Relaxed surfaces of SiC (P63mc)

Miller indices refer to the conventional cell with roughly a = 3.1 Å, c = 5.0 Å. A slab's termination, or an adsorbate's site, needn't be the most stable one. Unless it was free, the lattice is the bulk crystal's, which may come from another functional.

A (10-10) slab with CO added as an adsorbate (33 C, 1 O and 32 Si atoms), relaxed in r2SCAN with the first 32 atoms held:
66
Lattice="6.1507 5.0481 0 -6.1507 5.0481 0 0 0 22.5978" pbc="T T F"
C -1.538 1.86 5.704
C 1.538 1.86 5.704
C -1.538 6.908 5.704
C 1.538 6.908 5.704
Si -4.613 5.188 5.855
Si -1.538 5.188 5.855
Si 1.538 5.188 5.855
Si 4.613 5.188 5.855
Si 0 2.501 6.427
Si -3.075 7.549 6.427
Si 0 7.549 6.427
Si 3.075 7.549 6.427
C -3.075 4.39 6.457
C 0 4.39 6.457
C 3.075 4.39 6.457
C 0 9.438 6.457
Si 0 0.047 8.292
C 0 1.933 8.282
Si -3.075 5.095 8.292
Si 0 5.095 8.292
Si 3.075 5.095 8.292
C -3.075 6.981 8.282
C 0 6.981 8.282
C 3.075 6.981 8.282
C -4.613 4.45 9.149
C -1.538 4.45 9.149
C 1.538 4.45 9.149
C 4.613 4.45 9.149
Si -1.538 2.55 9.153
Si 1.538 2.55 9.153
Si -1.538 7.598 9.153
Si 1.538 7.598 9.153
C -1.533 1.931 10.945
C 1.538 1.926 10.942
Si -4.613 5.08 10.941
Si -1.535 5.081 10.941
Si 1.538 5.08 10.935
Si 4.61 5.081 10.941
C -1.542 6.979 10.945
C 1.538 6.977 10.946
Si 0.018 2.549 11.84
Si 3.058 2.549 11.839
Si -3.071 2.579 11.796
C 0.02 4.45 11.824
C 3.056 4.45 11.823
C -3.071 4.461 11.807
Si -0.004 7.627 11.796
C -0.005 9.509 11.807
C 0.016 1.889 13.625
Si -0.055 5.046 13.614
Si 3.132 5.046 13.612
C -3.091 6.937 13.624
C -0.002 6.926 13.633
C 3.077 6.925 13.633
Si -3.059 5.054 13.651
Si 6.135 5.054 13.651
Si -1.514 2.663 14.215
Si -1.561 7.711 14.215
Si 1.538 7.734 14.242
C -4.613 4.406 14.346
C -1.535 4.387 14.401
C 4.611 4.387 14.4
C 1.538 4.461 14.487
Si 1.538 2.259 14.805
C 1.544 4.749 15.787
O 1.549 4.992 16.909

A (10-10) slab with CO added as an adsorbate (33 C, 1 O and 32 Si atoms), relaxed in r2SCAN with the first 32 atoms held:
66
Lattice="6.1507 5.0481 0 -6.1507 5.0481 0 0 0 22.5978" pbc="T T F"
C -1.538 1.86 5.704
C 1.538 1.86 5.704
C -1.538 6.908 5.704
C 1.538 6.908 5.704
Si -4.613 5.188 5.855
Si -1.538 5.188 5.855
Si 1.538 5.188 5.855
Si 4.613 5.188 5.855
Si 0 2.501 6.427
Si -3.075 7.549 6.427
Si 0 7.549 6.427
Si 3.075 7.549 6.427
C -3.075 4.39 6.457
C 0 4.39 6.457
C 3.075 4.39 6.457
C 0 9.438 6.457
Si 0 0.047 8.292
C 0 1.933 8.282
Si -3.075 5.095 8.292
Si 0 5.095 8.292
Si 3.075 5.095 8.292
C -3.075 6.981 8.282
C 0 6.981 8.282
C 3.075 6.981 8.282
C -4.613 4.45 9.149
C -1.538 4.45 9.149
C 1.538 4.45 9.149
C 4.613 4.45 9.149
Si -1.538 2.55 9.153
Si 1.538 2.55 9.153
Si -1.538 7.598 9.153
Si 1.538 7.598 9.153
C -1.539 1.928 10.946
C 1.538 1.928 10.947
Si -4.613 5.077 10.939
Si -1.54 5.078 10.944
Si 1.538 5.078 10.943
Si 4.616 5.078 10.944
C -1.536 6.976 10.946
C 1.538 6.975 10.946
Si -3.081 2.559 11.82
Si -0.002 2.578 11.799
Si 3.078 2.578 11.798
C -3.087 4.454 11.821
C -0.002 4.46 11.811
C 3.078 4.46 11.811
Si 0.006 7.607 11.82
C 0.012 9.502 11.821
C 0 1.881 13.634
Si -3.055 5.049 13.635
Si 6.132 5.048 13.636
C -3.074 6.93 13.633
C -0.004 6.917 13.623
C 3.079 6.917 13.623
Si -0.01 5.033 13.665
Si 3.086 5.033 13.665
Si -1.546 2.667 14.233
Si 1.538 2.68 14.241
Si -1.53 7.715 14.234
C -4.612 4.424 14.411
C -1.548 4.387 14.39
C 1.538 4.399 14.381
C 4.624 4.387 14.391
Si 1.537 7.561 14.44
C -4.603 3.856 15.776
O -4.578 4.242 16.902

A (10-10) slab with CO added as an adsorbate (33 C, 1 O and 32 Si atoms), relaxed in r2SCAN with the first 32 atoms held:
66
Lattice="6.1507 5.0481 0 -6.1507 5.0481 0 0 0 22.5978" pbc="T T F"
C -1.538 1.86 5.704
C 1.538 1.86 5.704
C -1.538 6.908 5.704
C 1.538 6.908 5.704
Si -4.613 5.188 5.855
Si -1.538 5.188 5.855
Si 1.538 5.188 5.855
Si 4.613 5.188 5.855
Si 0 2.501 6.427
Si -3.075 7.549 6.427
Si 0 7.549 6.427
Si 3.075 7.549 6.427
C -3.075 4.39 6.457
C 0 4.39 6.457
C 3.075 4.39 6.457
C 0 9.438 6.457
Si 0 0.047 8.292
C 0 1.933 8.282
Si -3.075 5.095 8.292
Si 0 5.095 8.292
Si 3.075 5.095 8.292
C -3.075 6.981 8.282
C 0 6.981 8.282
C 3.075 6.981 8.282
C -4.613 4.45 9.149
C -1.538 4.45 9.149
C 1.538 4.45 9.149
C 4.613 4.45 9.149
Si -1.538 2.55 9.153
Si 1.538 2.55 9.153
Si -1.538 7.598 9.153
Si 1.538 7.598 9.153
C -1.536 1.927 10.948
C 1.538 1.927 10.945
Si -4.613 5.077 10.94
Si -1.535 5.075 10.946
Si 1.538 5.072 10.946
Si 4.61 5.075 10.946
C -1.539 6.975 10.948
C 1.538 6.972 10.946
Si -3.077 2.567 11.801
Si 0.003 2.572 11.808
Si 3.073 2.572 11.808
C -3.078 4.453 11.811
C 0.001 4.46 11.821
C 3.074 4.46 11.821
Si 0.001 7.615 11.801
C 0.003 9.501 11.811
C -0.001 1.874 13.618
Si -3.064 5.037 13.649
C -3.074 6.922 13.617
C 0.012 6.92 13.647
C 3.063 6.92 13.647
Si -0.011 10.085 13.649
Si 0.025 5.016 13.687
Si 3.051 5.017 13.686
Si -1.537 2.666 14.23
Si -1.538 7.714 14.23
Si 1.538 2.614 14.341
Si 1.538 7.732 14.253
C -4.613 4.424 14.42
C -1.537 4.388 14.388
C 1.538 4.369 14.443
C 4.612 4.388 14.388
C 1.532 1.568 16.082
O 1.517 1.348 17.191

A (10-10) slab with CO added as an adsorbate (33 C, 1 O and 32 Si atoms), relaxed in r2SCAN with the first 32 atoms held:
66
Lattice="6.1507 5.0481 0 -6.1507 5.0481 0 0 0 22.5978" pbc="T T F"
C -1.538 1.86 5.704
C 1.538 1.86 5.704
C -1.538 6.908 5.704
C 1.538 6.908 5.704
Si -4.613 5.188 5.855
Si -1.538 5.188 5.855
Si 1.538 5.188 5.855
Si 4.613 5.188 5.855
Si 0 2.501 6.427
Si -3.075 7.549 6.427
Si 0 7.549 6.427
Si 3.075 7.549 6.427
C -3.075 4.39 6.457
C 0 4.39 6.457
C 3.075 4.39 6.457
C 0 9.438 6.457
Si 0 0.047 8.292
C 0 1.933 8.282
Si -3.075 5.095 8.292
Si 0 5.095 8.292
Si 3.075 5.095 8.292
C -3.075 6.981 8.282
C 0 6.981 8.282
C 3.075 6.981 8.282
C -4.613 4.45 9.149
C -1.538 4.45 9.149
C 1.538 4.45 9.149
C 4.613 4.45 9.149
Si -1.538 2.55 9.153
Si 1.538 2.55 9.153
Si -1.538 7.598 9.153
Si 1.538 7.598 9.153
C -1.535 1.929 10.947
C 1.538 1.93 10.942
Si -4.613 5.084 10.933
Si -1.532 5.077 10.948
Si 1.538 5.072 10.945
Si 4.608 5.077 10.948
C -1.54 6.977 10.947
C 1.538 6.971 10.944
Si -3.08 2.558 11.805
Si 0.005 2.577 11.811
Si 3.071 2.577 11.811
C -3.092 4.448 11.817
C 0.003 4.464 11.822
C 3.073 4.464 11.822
Si 0.005 7.606 11.805
C 0.016 9.496 11.817
C 0.001 1.879 13.602
Si -3.027 5.059 13.619
Si 6.102 5.059 13.619
C -3.075 6.927 13.601
C 0.021 6.939 13.648
C 3.055 6.939 13.648
Si 0.048 5.013 13.697
Si 3.028 5.012 13.697
Si -1.529 2.667 14.233
Si -1.546 7.715 14.233
Si 1.538 7.707 14.332
Si 1.538 2.568 14.428
C -1.531 4.391 14.379
C 4.607 4.391 14.38
C 1.538 4.348 14.469
C -4.613 4.49 14.574
O 1.538 1.509 15.861
C -4.613 5.277 15.925

A (10-10) slab with CO added as an adsorbate (33 C, 1 O and 32 Si atoms), relaxed in HSE06+D4 with the first 32 atoms held:
66
Lattice="6.1507 5.0481 0 -6.1507 5.0481 0 0 0 22.5978" pbc="T T F"
C -1.538 1.86 5.704
C 1.538 1.86 5.704
C -1.538 6.908 5.704
C 1.538 6.908 5.704
Si -4.613 5.188 5.855
Si -1.538 5.188 5.855
Si 1.538 5.188 5.855
Si 4.613 5.188 5.855
Si 0 2.501 6.427
Si -3.075 7.549 6.427
Si 0 7.549 6.427
Si 3.075 7.549 6.427
C -3.075 4.39 6.457
C 0 4.39 6.457
C 3.075 4.39 6.457
C 0 9.438 6.457
Si 0 0.047 8.292
C 0 1.933 8.282
Si -3.075 5.095 8.292
Si 0 5.095 8.292
Si 3.075 5.095 8.292
C -3.075 6.981 8.282
C 0 6.981 8.282
C 3.075 6.981 8.282
C -4.613 4.45 9.149
C -1.538 4.45 9.149
C 1.538 4.45 9.149
C 4.613 4.45 9.149
Si -1.538 2.55 9.153
Si 1.538 2.55 9.153
Si -1.538 7.598 9.153
Si 1.538 7.598 9.153
C -1.539 1.927 10.933
C 1.538 1.927 10.934
Si -4.613 5.08 10.921
Si -1.54 5.078 10.927
Si 1.538 5.079 10.926
Si 4.616 5.078 10.927
C -1.536 6.975 10.933
C 1.538 6.973 10.932
Si -3.082 2.56 11.794
Si -0.003 2.578 11.773
Si 3.078 2.578 11.773
C -3.088 4.453 11.79
C -0.002 4.459 11.781
C 3.078 4.459 11.781
Si 0.007 7.608 11.794
C 0.012 9.501 11.79
C -0.001 1.877 13.6
Si -3.056 5.044 13.592
Si -0.01 5.027 13.619
Si 3.086 5.026 13.619
Si 6.132 5.044 13.592
C -3.075 6.926 13.6
C -0.006 6.912 13.586
C 3.081 6.912 13.586
Si -1.545 2.669 14.175
Si 1.538 2.683 14.182
Si -1.531 7.717 14.175
C -1.548 4.383 14.343
C 1.538 4.395 14.336
C 4.624 4.383 14.344
C -4.612 4.423 14.359
Si 1.537 7.566 14.374
C -4.609 3.836 15.715
O -4.599 4.213 16.839

A (10-10) slab (6 C and 6 Si atoms), relaxed in r2SCAN:
12
Lattice="3.0754 0 0 0 5.0481 0 0 0 19.9345" pbc="T T F"
C 1.538 1.863 6.956
Si 1.538 0.144 7.112
Si 0 2.508 7.67
C 0 4.393 7.704
C 0 1.93 9.536
Si 0 0.04 9.552
Si 1.538 2.564 10.382
C 1.538 4.454 10.399
C 1.538 1.869 12.23
Si 1.538 5.032 12.264
Si 0 2.668 12.823
C 0 4.387 12.979

A (10-13) slab (32 C and 32 Si atoms), relaxed in r2SCAN with the first 28 atoms held:
64
Lattice="6.1489 0 0 1.5372 9.4477 0 0 0 24.0917" pbc="T T F"
C 3.074 8.068 9.885
C 6.149 8.068 9.885
Si 1.537 9.153 9.941
Si 4.612 9.153 9.941
C 1.537 2.969 10.122
C 4.612 2.969 10.122
Si 3.074 2.553 11.126
Si 6.149 2.553 11.126
C 1.537 5.817 11.307
C 4.612 5.817 11.307
Si 3.074 6.902 11.363
Si 6.149 6.902 11.363
C 3.074 0.718 11.544
C 6.149 0.718 11.544
Si 1.537 0.302 12.547
Si 4.612 0.302 12.547
C 3.074 3.566 12.729
C 6.149 3.566 12.729
Si 1.537 4.65 12.784
Si 4.612 4.65 12.784
C 3.074 7.914 12.966
C 6.149 7.914 12.966
Si 1.537 7.498 13.969
Si 4.612 7.498 13.969
C 1.537 1.315 14.151
C 4.612 1.315 14.151
Si 3.074 2.399 14.206
Si 6.149 2.399 14.206
C 4.615 3.186 7.047
C 1.534 3.189 7.058
Si 1.921 9.192 7.056
Si 4.23 9.194 7.052
Si 3.078 4.006 7.343
Si 6.145 4.021 7.346
C 1.52 7.506 7.318
C 4.63 7.507 7.319
Si 3.075 7.043 8.181
Si 6.149 7.099 8.223
C 3.079 0.917 8.449
C 6.144 0.916 8.449
Si 4.612 1.977 8.445
Si 1.536 2.007 8.474
C 3.074 5.243 8.706
C 6.149 5.267 8.703
Si 1.534 4.822 9.704
Si 4.615 4.817 9.705
C 1.557 5.659 14.398
C 4.592 5.67 14.404
Si 6.146 5.324 15.41
Si 3.077 5.214 15.474
C 1.546 8.48 15.525
Si 4.687 0.134 15.665
Si 1.46 0.167 15.654
C 4.603 8.644 15.696
C 6.182 3.561 15.766
C 3.069 3.324 15.898
Si 4.719 2.868 16.538
Si 1.539 7.106 16.729
Si 4.602 7.148 16.77
C 0.684 1.338 16.915
C 5.42 1.246 16.995
Si 1.445 3.045 16.959
C 3.079 6.304 16.96
C 6.137 6.335 16.954

A (21-30) slab (22 C and 22 Si atoms), relaxed in r2SCAN:
44
Lattice="5.0453 0 0 0 8.1343 0 0 0 24.119" pbc="T T F"
C 1.838 6.365 6.89
Si 0.113 6.247 7.081
C 4.361 4.666 7.231
Si 2.63 4.85 7.376
C 1.868 1.139 7.945
Si 0.144 1.087 8.106
Si 2.509 7.582 8.108
C 4.399 7.57 8.131
Si 0.01 4.047 8.825
C 1.897 4.039 8.863
Si 2.529 2.306 9.173
C 4.416 2.327 9.208
Si 0.04 6.955 9.884
C 1.933 6.967 9.869
Si 2.551 5.231 10.215
C 4.448 5.213 10.205
Si 0.038 1.744 10.903
C 1.928 1.752 10.894
Si 2.547 0.002 11.21
C 4.449 8.132 11.212
C 1.923 4.642 11.89
Si 0.028 4.65 11.887
Si 2.551 2.903 12.232
C 4.446 2.911 12.229
Si 0.025 7.551 12.909
C 1.926 7.555 12.907
Si 2.56 5.809 13.216
C 4.451 5.802 13.225
Si 0.028 2.322 13.904
C 1.925 2.34 13.914
Si 2.562 0.598 14.235
C 4.455 0.586 14.25
Si 0.006 5.247 14.946
C 1.893 5.226 14.911
Si 2.532 3.506 15.294
C 4.42 3.515 15.256
Si 2.666 6.466 16.013
C 1.876 8.118 15.988
Si 5.031 8.105 16.011
C 4.39 6.414 16.174
Si 0.108 2.704 16.743
C 1.838 2.888 16.889
Si 2.635 1.306 17.038
C 4.361 1.188 17.229

A (10-14) slab (36 C and 36 Si atoms), relaxed in r2SCAN with the first 28 atoms held:
72
Lattice="6.1489 0 0 0 11.7849 0 0 0 23.599" pbc="T T F"
Si 0 10.746 9.9
Si 3.074 10.746 9.9
Si 1.537 4.052 10.28
Si 4.612 4.052 10.28
C 1.537 2.18 10.474
C 4.612 2.18 10.474
C 0 7.27 10.854
C 3.074 7.27 10.854
Si 1.537 8.34 11.04
Si 4.612 8.34 11.04
Si 0 1.646 11.42
Si 3.074 1.646 11.42
C 0 11.558 11.614
C 3.074 11.558 11.614
C 1.537 4.864 11.994
C 4.612 4.864 11.994
Si 0 5.934 12.179
Si 3.074 5.934 12.179
Si 1.537 11.024 12.559
Si 4.612 11.024 12.559
C 1.537 9.152 12.754
C 4.612 9.152 12.754
C 0 2.458 13.134
C 3.074 2.458 13.134
Si 1.537 3.528 13.319
Si 4.612 3.528 13.319
Si 0 8.618 13.699
Si 3.074 8.618 13.699
C 0.02 9.456 7.148
C 3.055 9.456 7.148
Si 3.462 11.139 7.063
Si 5.761 11.139 7.063
C 1.537 2.785 7.448
C 4.612 2.782 7.459
Si 0.002 3.57 7.842
Si 3.072 3.57 7.842
Si 4.612 8.753 7.827
Si 1.537 8.853 7.952
C 4.612 6.997 8.257
C 1.537 7.063 8.32
C 0.009 0.362 8.574
C 3.066 0.362 8.574
Si 1.537 1.41 8.683
Si 4.612 1.435 8.713
Si 3.081 6.483 9.067
Si 6.143 6.483 9.067
C 0.001 4.613 9.362
C 3.073 4.613 9.362
C 4.612 9.687 9.738
C 1.537 9.708 9.756
C 0.022 6.751 13.94
C 3.052 6.751 13.94
C 4.612 11.775 14.229
C 1.537 0.156 14.402
Si 3.172 1.122 14.482
Si 6.052 1.122 14.482
Si 1.537 6.179 14.939
Si 4.612 6.304 14.892
C 4.612 4.513 15.033
C 1.537 4.247 15.123
Si 1.537 10.389 15.309
C 3.085 9.507 15.493
C 6.139 9.507 15.493
Si 4.612 10.624 15.723
C 3.89 2.089 15.923
C 5.334 2.089 15.923
Si 3.171 3.751 15.866
Si 6.052 3.751 15.866
Si 0.01 7.923 16.433
Si 3.064 7.923 16.433
C 1.537 7.079 16.555
C 4.612 7.129 16.555

A (10-13) slab (32 C and 32 Si atoms), relaxed in r2SCAN with the first 24 atoms held:
64
Lattice="3.0745 0 0 0 18.8953 0 0 0 25.095" pbc="T T F"
Si 1.537 4.804 10.707
Si 0 14.252 10.707
C 0 8.068 10.889
Si 1.537 9.153 10.944
C 1.537 17.516 10.889
Si 0 18.6 10.944
C 1.537 2.969 11.126
C 0 12.417 11.126
Si 0 2.553 12.129
Si 1.537 12.001 12.129
C 1.537 5.817 12.311
C 0 15.265 12.311
Si 0 6.902 12.366
Si 1.537 16.349 12.366
C 0 0.718 12.547
C 1.537 10.166 12.547
Si 1.537 0.302 13.551
Si 0 9.749 13.551
C 0 3.566 13.732
C 1.537 13.013 13.732
Si 1.537 4.65 13.788
Si 0 14.098 13.788
C 0 7.914 13.969
C 1.537 17.362 13.969
C 1.537 1.311 7.432
Si 0 0.29 7.866
C 1.537 2.743 7.892
Si 1.537 9.242 7.881
C 0 12.66 8.103
Si 0 3.803 8.188
C 0 17.353 8.272
C 1.537 7.523 8.399
Si 1.537 13.494 8.363
Si 1.537 16.718 9.118
Si 0 7.006 9.182
Si 0 11.403 9.444
C 1.537 10.337 9.468
C 0 0.941 9.64
Si 1.537 1.905 9.641
C 0 5.099 9.619
C 1.537 14.809 9.659
Si 1.537 7.482 14.986
Si 0 16.959 14.972
C 1.537 1.338 15.103
Si 0 2.402 15.148
C 0 10.75 15.158
Si 1.537 11.815 15.169
C 1.537 5.602 15.424
C 0 15.115 15.423
Si 0 5.174 16.48
Si 1.537 14.701 16.455
Si 1.537 0.282 16.638
C 1.537 8.537 16.591
Si 0 9.605 16.735
C 0 18.121 16.658
C 0 3.29 16.839
C 1.537 12.868 16.845
Si 1.537 2.518 17.626
Si 0 12.148 17.594
Si 0 16.633 17.742
Si 1.537 7.112 17.752
C 0 6.279 17.942
C 1.537 15.819 17.924
C 0 10.552 18.307

A (10-14) slab (36 C and 36 Si atoms), relaxed in r2SCAN with the first 28 atoms held:
72
Lattice="3.0745 0 0 0 23.5697 0 0 0 23.9789" pbc="T T F"
Si 1.537 4.052 10.28
Si 1.537 15.837 10.28
C 1.537 2.18 10.474
C 1.537 13.965 10.474
C 0 7.27 10.854
C 0 19.055 10.854
Si 1.537 8.34 11.04
Si 1.537 20.125 11.04
Si 0 1.646 11.42
Si 0 13.43 11.42
C 0 11.558 11.614
C 0 23.343 11.614
C 1.537 4.864 11.994
C 1.537 16.649 11.994
Si 0 5.934 12.179
Si 0 17.719 12.179
Si 1.537 11.024 12.559
Si 1.537 22.809 12.559
C 1.537 9.152 12.754
C 1.537 20.937 12.754
C 0 2.458 13.134
C 0 14.242 13.134
Si 1.537 3.528 13.319
Si 1.537 15.313 13.319
Si 0 8.618 13.699
Si 0 20.403 13.699
C 0 6.746 13.893
C 0 18.531 13.893
Si 0 23.034 6.861
C 0 21.312 7.334
C 1.537 2.802 7.495
C 1.537 14.42 7.507
C 0 10.371 7.744
Si 0 3.596 7.859
Si 0 15.223 7.887
Si 1.537 9.295 8.032
Si 1.537 20.557 7.962
C 1.537 7.428 8.244
C 1.537 18.784 8.263
C 0 11.766 8.42
C 0 0.342 8.578
Si 1.537 12.915 8.555
Si 1.537 1.401 8.68
Si 0 6.701 9.004
Si 0 18.243 9.032
C 0 4.735 9.312
C 0 16.374 9.345
C 1.537 21.489 9.759
C 1.537 9.744 9.894
Si 0 22.529 9.861
Si 0 10.727 9.991
C 1.537 11.879 14.221
C 1.537 0.085 14.267
Si 0 12.891 14.423
Si 0 1.164 14.541
Si 1.537 6.231 14.892
Si 1.537 17.966 14.894
C 1.537 4.353 15.1
C 1.537 16.055 15.118
Si 1.537 22.303 15.437
C 0 9.603 15.508
C 0 21.313 15.543
Si 0 3.535 15.75
Si 1.537 10.673 15.657
Si 0 15.251 15.772
C 0 1.85 16.227
C 0 13.53 16.287
Si 0 8.006 16.403
Si 0 19.697 16.437
C 1.537 7.163 16.478
C 1.537 18.873 16.506
Si 1.537 12.655 17.145

A (10-16) slab (52 C and 52 Si atoms), relaxed in r2SCAN with the first 42 atoms held:
104
Lattice="6.1489 0 0 0 16.7532 0 0 0 24.7409" pbc="T T F"
C 1.537 13.859 10.335
C 4.612 13.859 10.335
Si 0 14.894 10.664
Si 3.074 14.894 10.664
C 0 3.79 10.869
C 3.074 3.79 10.869
Si 0 5.671 10.932
Si 3.074 5.671 10.932
C 0 11.32 11.136
C 3.074 11.32 11.136
Si 1.537 12.355 11.466
Si 4.612 12.355 11.466
C 1.537 1.251 11.671
C 4.612 1.251 11.671
Si 1.537 3.132 11.733
Si 4.612 3.132 11.733
C 1.537 8.781 11.938
C 4.612 8.781 11.938
Si 0 9.816 12.268
Si 3.074 9.816 12.268
Si 0 0.593 12.535
Si 3.074 0.593 12.535
C 0 15.465 12.473
C 3.074 15.465 12.473
C 0 6.242 12.74
C 3.074 6.242 12.74
Si 1.537 7.277 13.07
Si 4.612 7.277 13.07
C 1.537 12.926 13.275
C 4.612 12.926 13.275
Si 1.537 14.808 13.337
Si 4.612 14.808 13.337
C 1.537 3.703 13.542
C 4.612 3.703 13.542
Si 0 4.738 13.872
Si 3.074 4.738 13.872
C 0 10.387 14.077
C 3.074 10.387 14.077
Si 0 12.269 14.139
Si 3.074 12.269 14.139
C 0 1.165 14.344
C 3.074 1.165 14.344
C 1.558 16.53 6.945
C 4.59 16.53 6.945
Si 1.148 1.456 7.099
Si 5.001 1.456 7.099
Si 0 15.725 7.482
C 0 13.942 7.733
Si 3.074 15.841 7.681
C 3.074 14.027 7.878
C 0 4.799 7.965
C 3.074 4.798 7.958
Si 1.54 5.529 8.452
Si 4.609 5.529 8.452
Si 1.521 13.262 8.455
Si 4.628 13.262 8.455
C 1.536 11.45 8.644
C 4.613 11.45 8.644
C 1.544 2.242 8.734
C 4.604 2.242 8.734
Si 0 3.293 9.023
Si 3.074 3.268 8.989
Si 0 10.669 9.226
Si 3.074 10.667 9.222
C 0 8.862 9.339
C 3.074 8.861 9.339
C 0 16.39 9.548
C 3.074 16.424 9.573
Si 1.531 0.659 9.834
Si 4.618 0.659 9.834
Si 1.537 8.235 10.037
Si 4.612 8.235 10.037
C 1.537 6.345 10.106
C 4.612 6.345 10.106
Si 1.596 2.205 14.715
Si 4.553 2.205 14.715
Si 1.526 9.674 14.846
Si 4.623 9.674 14.846
C 1.516 7.823 14.931
C 4.633 7.823 14.931
Si 3.074 16.327 15.149
C 1.541 15.386 15.231
C 4.608 15.386 15.231
Si 0 16.313 15.158
C 3.074 5.459 15.73
C 0 5.191 15.76
Si 0 7.116 15.847
Si 3.074 7.247 15.82
C 0 12.915 15.959
C 3.074 12.903 15.96
C 2.327 2.917 16.285
C 3.822 2.917 16.285
Si 1.634 4.565 16.419
Si 4.514 4.565 16.419
Si 1.541 13.944 16.605
Si 4.608 13.944 16.605
Si 0 11.322 16.692
Si 3.074 11.309 16.692
C 1.531 10.362 16.825
C 4.618 10.362 16.825
C 0 7.83 17.557
C 3.074 7.869 17.568
Si 1.53 8.665 17.557
Si 4.619 8.665 17.557

A (21-34) slab (56 C and 56 Si atoms), relaxed in r2SCAN with the first 42 atoms held:
112
Lattice="7.9539 0 0 1.5533 13.2015 0 0 0 24.7331" pbc="T T F"
C 3.594 6.004 10.403
C 8.348 12.604 10.403
C 6.383 4.711 10.665
C 3.183 11.312 10.665
Si 7.968 5.718 10.793
Si 4.768 12.318 10.793
Si 2.803 4.425 11.055
Si 7.557 11.026 11.055
C 7.983 2.127 11.189
C 4.783 8.728 11.189
C 2.818 0.835 11.452
C 7.571 7.436 11.452
Si 4.403 1.841 11.58
Si 1.203 8.442 11.58
Si 7.192 0.549 11.842
Si 3.991 7.15 11.842
C 1.218 4.851 11.976
C 5.971 11.452 11.976
C 4.006 3.559 12.238
C 8.76 10.16 12.238
Si 5.592 4.565 12.367
Si 2.391 11.166 12.367
Si 0.426 3.273 12.629
Si 5.18 9.874 12.629
C 5.606 0.975 12.763
C 2.406 7.575 12.763
C 5.195 6.283 13.025
C 1.994 12.884 13.025
Si 2.026 0.689 13.153
Si 6.78 7.289 13.153
Si 1.615 5.997 13.415
Si 6.368 12.598 13.415
C 6.795 3.699 13.549
C 3.594 10.3 13.549
C 1.629 2.407 13.812
C 6.383 9.007 13.812
Si 3.215 3.413 13.94
Si 7.968 10.014 13.94
Si 6.003 2.121 14.202
Si 2.803 8.721 14.202
C 7.983 6.423 14.336
C 4.783 13.024 14.336
Si 3.338 11.092 7.245
Si 7.983 11.783 7.243
C 3.214 1.709 7.342
Si 6.502 4.463 7.376
C 1.164 7.906 7.426
C 6.384 0.355 7.511
C 2.588 7.464 7.514
Si 4.314 8.062 7.671
Si 7.837 1.345 7.818
Si 7.63 6.658 7.841
Si 2.78 0.072 7.939
C 1.593 11.016 7.961
C 4.885 4.362 8.058
C 7.629 3.143 8.162
C 4.436 9.875 8.184
Si 6.095 10.784 8.45
Si 4.026 2.808 8.559
Si 8.896 9.347 8.624
Si 1.149 4.07 8.701
C 5.878 7.206 8.695
C 1.161 0.54 8.872
C 0.798 5.784 9.118
C 5.573 12.457 9.12
Si 5.578 0.296 9.197
Si 2.363 6.871 9.24
Si 5.141 5.578 9.417
Si 1.952 12.155 9.499
C 2.446 3.246 9.614
C 7.244 9.818 9.567
C 5.193 1.991 9.861
Si 6.746 2.999 10.026
C 2.04 8.61 9.959
Si 3.605 9.605 10.016
Si 6.361 8.293 10.222
Si 1.622 1.681 10.289
C 2.766 5.084 14.586
C 7.546 11.717 14.625
Si 4.341 6.051 14.674
Si 9.149 12.792 14.722
Si 7.114 4.899 14.933
C 4.464 2.515 15.019
C 1.229 9.137 15.128
Si 3.938 11.503 15.055
C 4.043 7.737 15.238
C 7.227 1.304 15.397
Si 5.602 8.738 15.507
Si 0.775 2.413 15.563
Si 3.667 1.005 15.806
C 5.469 5.174 15.901
Si 8.484 7.54 15.892
C 2.383 11.992 15.915
C 8.244 4.141 16.173
C 4.522 10.15 16.284
Si 1.931 4.984 16.357
C 6.775 7.781 16.543
Si 1.769 10.304 16.486
Si 7.09 11.817 16.48
C 2.337 2.216 16.578
Si 4.707 3.524 16.564
C 4.832 0.174 16.915
C 2.859 3.434 16.938
C 1.853 6.718 16.928
Si 3.447 7.629 17.009
C 3.479 9.591 16.995
Si 6.31 1.232 17.108
Si 5.775 6.473 17.33
Si 6.97 4.338 17.515
C 8.386 11.08 17.472
Si 9.393 12.591 17.495
C 5.976 2.89 17.718
